Relaxed crystal structures

Ba5Ce4ZrO15 (C2/m), relaxed in HSE06:
{"group": "C2/m", "cell": {"a": 20.498, "b": 6.144, "c": 15.091, "beta": 119.96}, "sites": [["Ba", "4i", 0.0023, 0, 0.2529], ["Ba", "4i", 0.1987, 0, 0.0563], ["Ba", "4i", 0.2047, 0, 0.5485], ["Ba", "4i", 0.395, 0, 0.8467], ["Ba", "4i", 0.3987, 0, 0.3499], ["Ce", "2a", 0, 0, 0], ["Ce", "2c", 0, 0, 0.5], ["Ce", "4i", 0.2, 0, 0.7974], ["Ce", "4i", 0.3983, 0, 0.6002], ["Ce", "4i", 0.3999, 0, 0.1012], ["Zr", "4i", 0.1994, 0, 0.2998], ["O", "4i", 0.0907, 0, 0.1692], ["O", "4i", 0.1168, 0, 0.6321], ["O", "4i", 0.2838, 0, 0.9638], ["O", "4i", 0.3081, 0, 0.4336], ["O", "4i", 0.483, 0, 0.766], ["O", "8j", 0.0332, 0.2521, 0.4238], ["O", "8j", 0.0678, 0.2473, 0.9756], ["O", "8j", 0.1319, 0.2515, 0.82], ["O", "8j", 0.1657, 0.2422, 0.3685], ["O", "8j", 0.2339, 0.2408, 0.2314]]}

Ba3Sc2O6 (I4/mmm), relaxed in HSE06:
{"group": "I4/mmm", "cell": {"a": 4.14, "c": 21.395}, "sites": [["Ba", "2a", 0, 0, 0], ["Ba", "4e", 0, 0, 0.1819], ["Sc", "4e", 0, 0, 0.3969], ["O", "4e", 0, 0, 0.3057], ["O", "8g", 0, 0.5, 0.0856]]}

TiNb3O6 (R-3), relaxed in HSE06:
{"group": "R-3", "cell": {"a": 7.899, "c": 14.362}, "sites": [["Ti", "6c", 0, 0, 0.2265], ["Nb", "18f", 0.0209, 0.2159, 0.4224], ["O", "18f", 0.0259, 0.2055, 0.6731], ["O", "18f", 0.079, 0.2372, 0.1668]]}

MgCd2O3 (P-3m1), relaxed in HSE06:
{"group": "P-3m1", "cell": {"a": 3.2, "c": 7.978}, "sites": [["Mg", "1a", 0, 0, 0], ["Cd", "2d", "1/3", "2/3", 0.6766], ["O", "2d", "1/3", "2/3", 0.1428], ["O", "1b", 0, 0, 0.5]]}

MgCd2O3 (P-3m1), relaxed in HSEsol:
{"group": "P-3m1", "cell": {"a": 3.17, "c": 7.904}, "sites": [["Mg", "1a", 0, 0, 0], ["Cd", "2d", "1/3", "2/3", 0.6765], ["O", "2d", "1/3", "2/3", 0.1433], ["O", "1b", 0, 0, 0.5]]}

MgCd2O3 (Cmc21), relaxed in HSEsol:
{"group": "Cmc2_1", "cell": {"a": 10.455, "b": 6.024, "c": 5.409}, "sites": [["Mg", "4a", 0, 0.1612, 0], ["Cd", "8b", 0.1628, 0.3279, 0.4919], ["O", "4a", 0, 0.1384, 0.3613], ["O", "8b", 0.1544, 0.3217, 0.8994]]}
